Relaxed crystal structures

Ta4Ni9Cu3 (Pmm2), relaxed in r2SCAN:
{"group": "Pmm2", "cell": {"a": 4.277, "b": 10.293, "c": 4.446}, "sites": [["Ta", "1a", 0, 0, 0], ["Ta", "1b", 0, 0.5, 0.0149], ["Ta", "2h", 0.5, 0.2451, 0.6862], ["Ni", "1c", 0.5, 0, 0.6708], ["Ni", "2g", 0, 0.1244, 0.513], ["Ni", "2g", 0, 0.3739, 0.5213], ["Ni", "2h", 0.5, 0.1231, 0.1841], ["Ni", "2h", 0.5, 0.3748, 0.1814], ["Cu", "1d", 0.5, 0.5, 0.6612], ["Cu", "2g", 0, 0.2502, 0.0395]]}

Ta4Ni9Cu3 (Pmm2), relaxed in PBEsol:
{"group": "Pmm2", "cell": {"a": 4.263, "b": 10.256, "c": 4.435}, "sites": [["Ta", "1a", 0, 0, 0], ["Ta", "1b", 0, 0.5, 0.0135], ["Ta", "2h", 0.5, 0.2453, 0.6853], ["Ni", "1c", 0.5, 0, 0.6702], ["Ni", "2g", 0, 0.1245, 0.512], ["Ni", "2g", 0, 0.3738, 0.5197], ["Ni", "2h", 0.5, 0.1231, 0.183], ["Ni", "2h", 0.5, 0.3749, 0.1806], ["Cu", "1d", 0.5, 0.5, 0.6614], ["Cu", "2g", 0, 0.2502, 0.0371]]}

TaRuPd2 (I4/mmm), relaxed in r2SCAN:
{"group": "I4/mmm", "cell": {"a": 3.832, "c": 8.165}, "sites": [["Ta", "2a", 0, 0, 0], ["Ru", "2b", 0, 0, 0.5], ["Pd", "4d", 0, 0.5, 0.25]]}

Ta8B11 (Cmcm), relaxed in r2SCAN:
{"group": "Cmcm", "cell": {"a": 3.288, "b": 75.389, "c": 3.13}, "sites": [["Ta", "4c", 0, 0.0177, 0.25], ["Ta", "4c", 0, 0.9479, 0.25], ["Ta", "4c", 0, 0.5763, 0.25], ["Ta", "4c", 0, 0.3893, 0.25], ["Ta", "4c", 0, 0.6451, 0.25], ["Ta", "4c", 0, 0.8308, 0.25], ["Ta", "4c", 0, 0.2036, 0.25], ["Ta", "4c", 0, 0.7621, 0.25], ["B", "4c", 0, 0.4941, 0.25], ["B", "4c", 0, 0.4703, 0.25], ["B", "4c", 0, 0.5426, 0.25], ["B", "4c", 0, 0.9142, 0.25], ["B", "4c", 0, 0.0987, 0.25], ["B", "4c", 0, 0.1226, 0.25], ["B", "4c", 0, 0.8646, 0.25], ["B", "4c", 0, 0.6788, 0.25], ["B", "4c", 0, 0.3084, 0.25], ["B", "4c", 0, 0.2845, 0.25], ["B", "4c", 0, 0.7283, 0.25]]}
